Relaxed structures from a DFT study of these cases:
- the sublimation Zn(C4H7O2)2(s) → Zn(C4H7O2)2(g) (C4H7O2 has SMILES CC(C)C(=O)[O-]); chain structure, 4 formula units per primitive cell
- the sublimation 2 Zn(C4H7O2)2(s) → Zn2C16H28O8(g) (C4H7O2 has SMILES CC(C)C(=O)[O-]); chain structure, 4 formula units per primitive cell
- solid Zn(C4H7O2)2 (C4H7O2 has SMILES CC(C)C(=O)[O-]); chain structure, 4 formula units per primitive cell
- gaseous Zn(C4H7O2)2 (C4H7O2 has SMILES CC(C)C(=O)[O-]); 4 formula units per primitive cell
- gaseous Zn2C16H28O8, the dimer of Zn(C4H7O2)2 (C4H7O2 has SMILES CC(C)C(=O)[O-]); 4 formula units per primitive cell

They can include metastable forms, forms that only their symmetry keeps from distorting, and reference structures, such as a clean host or a free molecule. Many lattices were held, and may come from another functional.

The crystal (Zn(C4H7O2)2), relaxed in rev-vdW-DF2 with the lattice free:
{"group": "P2_1", "cell": {"a": 8.656, "b": 12.711, "c": 9.349, "beta": 91.63}, "sites": [["C", "2a", 0.1245, 0.731, 0.7425], ["C", "2a", 0.1405, 0.8327, 0.5129], ["C", "2a", 0.143, 0.1194, 0.648], ["C", "2a", 0.1762, 0.833, 0.6742], ["C", "2a", 0.1767, 0.3009, 0.7537], ["C", "2a", 0.2157, 0.9862, 0.1176], ["C", "2a", 0.233, 0.5126, 0.1012], ["C", "2a", 0.2538, 0.2125, 0.6717], ["C", "2a", 0.3057, 0.6918, 0.1905], ["C", "2a", 0.3129, 0.537, 0.3632], ["C", "2a", 0.3232, 0.2494, 0.532], ["C", "2a", 0.3341, 0.573, 0.2092], ["C", "2a", 0.35, 0.8479, 0.7067], ["C", "2a", 0.3804, 0.0265, 0.1332], ["C", "2a", 0.3815, 0.1455, 0.1042], ["C", "2a", 0.4482, 0.0015, 0.2825], ["H", "2a", 0.0153, 0.8286, 0.4901], ["H", "2a", 0.0453, 0.1416, 0.576], ["H", "2a", 0.0973, 0.091, 0.7496], ["H", "2a", 0.1124, 0.8978, 0.724], ["H", "2a", 0.1832, 0.9052, 0.4632], ["H", "2a", 0.1847, 0.7113, 0.2129], ["H", "2a", 0.1947, 0.5526, 0.398], ["H", "2a", 0.1965, 0.7651, 0.4624], ["H", "2a", 0.2044, 0.0544, 0.5966], ["H", "2a", 0.2323, 0.2732, 0.4536], ["H", "2a", 0.3164, 0.1876, 0.1861], ["H", "2a", 0.3281, 0.1646, 0.999], ["H", "2a", 0.329, 0.7179, 0.0811], ["H", "2a", 0.3345, 0.4523, 0.3758], ["H", "2a", 0.3487, 0.1856, 0.7453], ["H", "2a", 0.3746, 0.0355, 0.3648], ["H", "2a", 0.3751, 0.852, 0.8226], ["H", "2a", 0.3806, 0.7362, 0.2662], ["H", "2a", 0.3891, 0.9219, 0.658], ["H", "2a", 0.3892, 0.1849, 0.4843], ["H", "2a", 0.3927, 0.58, 0.4361], ["H", "2a", 0.4009, 0.3169, 0.5489], ["H", "2a", 0.4163, 0.7828, 0.6609], ["H", "2a", 0.435, 0.535, 0.7047], ["H", "2a", 0.4487, 0.986, 0.0519], ["H", "2a", 0.4544, 0.5562, 0.1779], ["H", "2a", 0.4562, 0.9161, 0.3008], ["H", "2a", 0.4983, 0.6738, 0.8927], ["O", "2a", 0.0476, 0.7305, 0.8573], ["O", "2a", 0.1091, 0.2739, 0.868], ["O", "2a", 0.1204, 0.0174, 0.2099], ["O", "2a", 0.1497, 0.4373, 0.1463], ["O", "2a", 0.1636, 0.6445, 0.6834], ["O", "2a", 0.1826, 0.925, 0.0126], ["O", "2a", 0.1862, 0.3942, 0.7057], ["O", "2a", 0.2389, 0.5419, 0.9712], ["Zn", "2a", 0.0134, 0.3501, 0.0236], ["Zn", "2a", 0.1055, 0.5212, 0.7993]]}

A free molecule (8 C, 14 H, 4 O and 1 Zn atoms), relaxed in rev-vdW-DF2:
27
pbc="F F F"
H 3.929 -2.841 3.138
H 3.651 -1.123 2.736
H 4.015 -2.289 1.445
H 0.175 -2.483 3.488
H 1.358 -1.229 3.959
H 1.67 -2.94 4.348
H -2.77 0.367 -3.582
H -3.604 1.915 -3.877
H -3.665 1.168 -2.258
H -1.219 4.054 -1.858
H -2.734 3.361 -1.234
H -2.687 4.083 -2.867
H 1.831 -3.477 1.911
H -1.134 2.258 -3.634
O 0.298 -1.957 0.589
O -0.006 0.539 -2.198
O 1.759 -0.355 1.019
O -1.264 1.252 -0.525
Zn 0.22 -0.128 -0.294
C 1.333 -1.548 1.233
C -0.969 1.281 -1.775
C 3.486 -2.156 2.399
C 1.246 -2.261 3.594
C -3.027 1.339 -3.138
C -2.12 3.488 -2.137
C 1.991 -2.443 2.256
C -1.764 2.127 -2.739

A free molecule (8 C, 14 H, 4 O and 1 Zn atoms), relaxed in rev-vdW-DF2:
27
pbc="F F F"
H -1.397 -4.172 3.586
H -0.582 -2.585 3.685
H 0.033 -3.834 2.577
H -3.763 -1.878 1.72
H -2.844 -1.418 3.182
H -3.631 -3.015 3.087
H 1.782 3.91 -0.477
H 2.773 4.408 -1.874
H 3.155 2.897 -1.007
H 2.605 3.126 -4.09
H 1.512 1.726 -4.234
H 2.986 1.597 -3.248
H -2.096 -3.672 1.223
H 0.589 3.439 -2.62
O -1.411 -1.706 -0.186
O 1.365 0.5 -1.441
O -0.324 -0.958 1.588
O -0.343 1.812 -0.942
Zn -0.182 -0.094 -0.256
C -1.139 -1.804 1.068
C 0.778 1.638 -1.547
C -0.881 -3.394 3.003
C -3.093 -2.251 2.507
C 2.334 3.543 -1.353
C 2.172 2.273 -3.546
C -1.809 -2.861 1.911
C 1.412 2.772 -2.317

A free molecule (16 C, 28 H, 8 O and 2 Zn atoms), relaxed in rev-vdW-DF2:
54
pbc="F F F"
H -4.772 2.989 2.26
H -3.319 2.195 2.933
H -4.421 1.285 1.869
H -1.949 4.463 0.21
H -1.855 4.085 1.952
H -3.318 4.861 1.282
H 1.724 2.078 -3.782
H 3.237 2.997 -3.567
H 1.984 3.015 -2.293
H 4.696 0.747 -0.889
H 3.734 2.217 -0.558
H 4.976 2.23 -1.839
H 4.173 -1.26 2.766
H 3.789 -1.237 4.506
H 3.071 -0.015 3.421
H 0.201 -2.396 4.147
H 1.45 -1.899 5.317
H 0.709 -0.69 4.228
H -2.507 -0.363 -2.406
H -3.666 -1.322 -3.368
H -1.936 -1.35 -3.79
H -2.009 -3.954 -3.604
H -3.731 -3.873 -3.145
H -2.56 -4.712 -2.093
H -3.801 2.788 -0.054
H 3.642 0.555 -3.149
H 2.496 -3.04 3.328
H -3.16 -2.423 -1.179
O -1.936 1.241 -0.647
O 2.356 -0.975 -1.733
O 1.89 -2.697 0.996
O -0.101 -3.11 -1.924
O -1.215 1.419 1.441
O 1.193 0.85 -1.05
O 1.049 -0.682 1.605
O -0.851 -1.658 -0.435
C -2.054 1.744 0.512
C 2.143 0.293 -1.677
C 1.649 -1.765 1.862
C -1.077 -2.44 -1.434
Zn 1.278 -2.245 -0.762
C -3.965 2.271 2.046
C -2.528 4.121 1.082
C 2.481 2.388 -3.047
C 4.204 1.616 -1.352
C 3.376 -1.069 3.5
C 1.062 -1.729 4.302
C -2.648 -1.306 -2.951
C -2.702 -3.846 -2.757
C -3.151 2.739 0.835
C 3.15 1.181 -2.388
C 2.166 -1.991 3.272
C -2.46 -2.528 -2.025
Zn -0.187 0.204 0.223

A free molecule (16 C, 28 H, 8 O and 2 Zn atoms), relaxed in rev-vdW-DF2:
54
pbc="F F F"
H -0.461 4.131 -2.105
H -2.088 3.916 -1.399
H -1.91 4.557 -3.054
H -0.79 1.294 -4.62
H 0.309 2.558 -4.023
H -1.15 3.009 -4.952
H 4.072 0.901 2.16
H 4.029 2.453 3.036
H 3.161 2.283 1.485
H 0.991 3.074 2.654
H 1.87 3.211 4.203
H 0.397 2.214 4.095
H -2.857 -2.084 4.224
H -4.537 -2.426 3.739
H -3.694 -0.997 3.08
H -3.74 -3.458 0.185
H -5.057 -3.228 1.364
H -4.208 -1.811 0.68
H 0.86 -2.724 -3.472
H 2.017 -1.659 -4.313
H 0.778 -0.955 -3.239
H 2.556 0.266 -1.882
H 3.81 -0.391 -2.968
H 3.95 -0.644 -1.208
H -2.6 2.145 -3.08
H 2.479 0.778 4.084
H -2.933 -3.93 2.524
H 3.15 -2.723 -2.349
O 0.214 1.208 -1.736
O 1.647 -0.911 2.523
O -0.706 -3.137 1.963
O 2.332 -2.788 0.045
O -1.869 0.935 -1.017
O 0.68 0.8 1.386
O -1.665 -1.226 1.212
O 0.558 -1.687 -0.672
C -1.022 1.462 -1.846
C 1.426 0.336 2.302
C -1.727 -2.371 1.745
C 1.743 -2.147 -0.894
Zn 0.934 -2.322 1.413
C -1.5 3.841 -2.325
C -0.748 2.311 -4.202
C 3.438 1.763 2.415
C 1.303 2.526 3.555
C -3.567 -2.046 3.384
C -4.08 -2.844 1.033
C 1.46 -1.806 -3.375
C 3.24 -0.58 -2.046
C -1.546 2.415 -2.902
C 2.174 1.326 3.179
C -3.081 -2.89 2.195
C 2.44 -1.893 -2.204
Zn -0.483 -0.036 0.019
